Relaxed point defects in Hf3MoC4 (R-3m)

Each is one defect in a periodic cell, named by the atoms that it adds and removes. Nearby atoms may have rearranged, and its site needn't be the most stable one. Unless it was free, the lattice is the bulk crystal's, which may come from another functional.

One interstitial F atom (C32FHf24Mo8), relaxed in r2SCAN with the lattice free:
65
Lattice="-13.0363 0.0267 -0.0633 19.5429 5.6008 0.0993 -39.1412 -9.3295 -10.7554" pbc="T T T"
Hf -48.885 -9.288 -10.779
Hf -39.099 -9.308 -10.733
Hf -40.738 -6.483 -10.718
Hf -37.471 -6.499 -10.731
Hf -34.229 -6.516 -10.682
Hf -30.97 -6.502 -10.672
Hf -22.835 -3.708 -10.653
C -42.375 -7.433 -9.395
C -39.107 -7.417 -9.388
C -35.855 -7.424 -9.365
C -32.599 -7.438 -9.357
C -34.249 -4.637 -9.352
C -30.971 -4.638 -9.337
C -27.71 -4.636 -9.327
C -24.453 -4.64 -9.305
Hf -32.619 -5.561 -8.048
Hf -29.379 -5.594 -7.962
Hf -26.103 -5.573 -8.044
Hf -35.836 -5.549 -7.985
Hf -27.711 -2.795 -8.021
Hf -21.219 -2.762 -7.977
Hf -17.965 -2.811 -7.975
Hf -24.479 -2.729 -7.992
C -29.326 -3.738 -6.653
C -19.565 -3.7 -6.686
C -26.106 -3.648 -6.637
C -18.015 -0.915 -6.57
C -8.166 -0.944 -6.567
C -22.824 -3.725 -6.54
C -14.714 -0.855 -6.508
C -11.453 -0.914 -6.515
Mo -31.076 -4.543 -5.421
Mo -20.912 -4.495 -5.424
Mo -24.645 -4.256 -5.446
Mo -16.09 -2.219 -5.388
Mo -19.707 -1.908 -5.376
Mo -13.163 -1.584 -5.354
Mo -22.65 -1.971 -5.335
C -17.666 -0.747 -5.266
Mo -8.107 0.704 -5.269
C -17.854 -2.907 -4.133
C -21.177 -2.805 -4.07
C -14.629 -2.784 -4.088
C -24.408 -2.747 -4.138
C -9.733 0.022 -4.102
C -6.602 0.078 -4.07
C -13.039 0.06 -4.047
F -2.937 0.179 -3.732
Hf -17.945 -0.921 -2.876
Hf -11.341 -0.878 -2.763
Hf -8.101 -0.916 -2.68
Hf -6.481 1.933 -2.685
Hf 0.031 1.89 -2.666
Hf -14.542 -0.932 -2.612
Hf 3.311 1.877 -2.638
Hf -3.218 1.993 -2.556
C -4.845 0.95 -1.394
C -8.107 0.963 -1.37
C 0.057 3.801 -1.376
C 3.279 3.78 -1.356
C -1.594 0.955 -1.311
C 1.671 0.956 -1.32
C 6.552 3.764 -1.291
C 9.802 3.772 -1.272
Hf -6.478 0.027 -0.034
